Relaxed surfaces of Sr3CaMn2O8 (P4mm)

Miller indices refer to the conventional cell with roughly a = 3.8 Å, c = 12.4 Å. A slab's termination, or an adsorbate's site, needn't be the most stable one. Unless it was free, the lattice is the bulk crystal's, which may come from another functional.

A (001) slab (2 Ca, 4 Mn, 16 O and 6 Sr atoms), relaxed in r2SCAN with the first 8 atoms held:
28
Lattice="5.3133 0 0 0 5.3142 0 0 0 25.3598" pbc="T T F"
Ca 2.657 0 11.355
Ca 0 2.657 11.355
O 0 0 11.537
O 2.657 2.657 11.537
O 2.657 0 13.748
O 0 2.657 13.748
Sr 0 0 13.925
Sr 2.657 2.657 13.925
O 0 0 7.708
O 2.657 2.657 7.708
Sr 2.657 0 7.851
Sr 0 2.657 7.851
Mn 0 0 9.638
Mn 2.657 2.657 9.638
O 1.328 1.329 9.662
O 3.985 1.329 9.662
O 1.328 3.986 9.662
O 3.985 3.986 9.662
Mn 2.657 0 15.729
O 1.328 1.329 15.74
O 3.985 1.329 15.74
Mn 0 2.657 15.729
O 1.328 3.986 15.74
O 3.985 3.986 15.74
Sr 0 0 17.515
Sr 2.657 2.657 17.515
O 2.657 0 17.653
O 0 2.657 17.653

A (001) slab with Cl added as an adsorbate (2 Ca, 1 Cl, 4 Mn, 16 O and 6 Sr atoms, net moment 1 μB), relaxed in r2SCAN with the first 18 atoms held:
29
Lattice="5.3133 0 0 0 5.3142 0 0 0 25.3598" pbc="T T F"
O 2.657 0 6.457
O 0 2.657 6.457
Sr 0 0 6.595
Sr 2.657 2.657 6.595
Mn 2.657 0 8.381
O 1.328 1.329 8.37
O 3.985 1.329 8.37
Mn 0 2.657 8.381
O 1.328 3.986 8.37
O 3.985 3.986 8.37
Sr 0 0 10.184
Sr 2.657 2.657 10.184
O 2.657 0 10.362
O 0 2.657 10.362
O 0 0 12.573
O 2.657 2.657 12.573
Ca 2.657 0 12.755
Ca 0 2.657 12.755
O 1.493 1.178 14.397
Mn 2.677 2.692 14.435
Mn 0.022 0.028 14.492
O 4.144 1.517 14.458
O 1.178 3.838 14.454
O 3.812 4.142 14.52
O 0.036 0.051 16.349
O 2.473 2.48 16.317
Sr 5.274 2.684 16.424
Sr 2.644 5.305 16.437
Cl 3.328 3.355 18.537

A (001) slab with Cl added as an adsorbate (2 Ca, 1 Cl, 4 Mn, 16 O and 6 Sr atoms, net moment 1 μB), relaxed in r2SCAN with the first 18 atoms held:
29
Lattice="5.3133 0 0 0 5.3142 0 0 0 25.3598" pbc="T T F"
O 0 0 6.458
O 2.657 2.657 6.458
Sr 2.657 0 6.601
Sr 0 2.657 6.601
Mn 0 0 8.388
O 1.328 1.329 8.412
O 3.985 1.329 8.412
Mn 2.657 2.657 8.388
O 1.328 3.986 8.412
O 3.985 3.986 8.412
Ca 2.657 0 10.105
Ca 0 2.657 10.105
O 0 0 10.287
O 2.657 2.657 10.287
O 2.657 0 12.498
O 0 2.657 12.498
Sr 0 0 12.675
Sr 2.657 2.657 12.675
O 1.326 1.333 14.432
Mn 5.297 2.673 14.417
Mn 2.641 0.016 14.487
O 3.987 1.339 14.476
O 1.315 3.986 14.477
O 3.997 3.971 14.536
O 2.624 0.033 16.33
O 0.179 2.478 16.323
Sr 2.688 2.658 16.381
Sr 0 5.283 16.381
Cl 4.604 3.368 18.502

A (001) slab (2 Ca, 4 Mn, 16 O and 6 Sr atoms), relaxed in r2SCAN with the first 18 atoms held:
28
Lattice="5.3133 0 0 0 5.3142 0 0 0 25.3598" pbc="T T F"
O 2.657 0 6.457
O 0 2.657 6.457
Sr 0 0 6.595
Sr 2.657 2.657 6.595
Mn 2.657 0 8.381
O 1.328 1.329 8.37
O 3.985 1.329 8.37
Mn 0 2.657 8.381
O 1.328 3.986 8.37
O 3.985 3.986 8.37
Sr 0 0 10.184
Sr 2.657 2.657 10.184
O 2.657 0 10.362
O 0 2.657 10.362
O 0 0 12.573
O 2.657 2.657 12.573
Ca 2.657 0 12.755
Ca 0 2.657 12.755
Mn 0 0 14.475
O 1.427 1.23 14.455
O 4.083 1.426 14.454
Mn 2.657 2.658 14.475
O 1.23 3.886 14.454
O 3.886 4.083 14.453
Sr 2.656 0.001 16.277
Sr 0.002 2.656 16.277
O 0.001 0 16.405
O 2.657 2.657 16.406
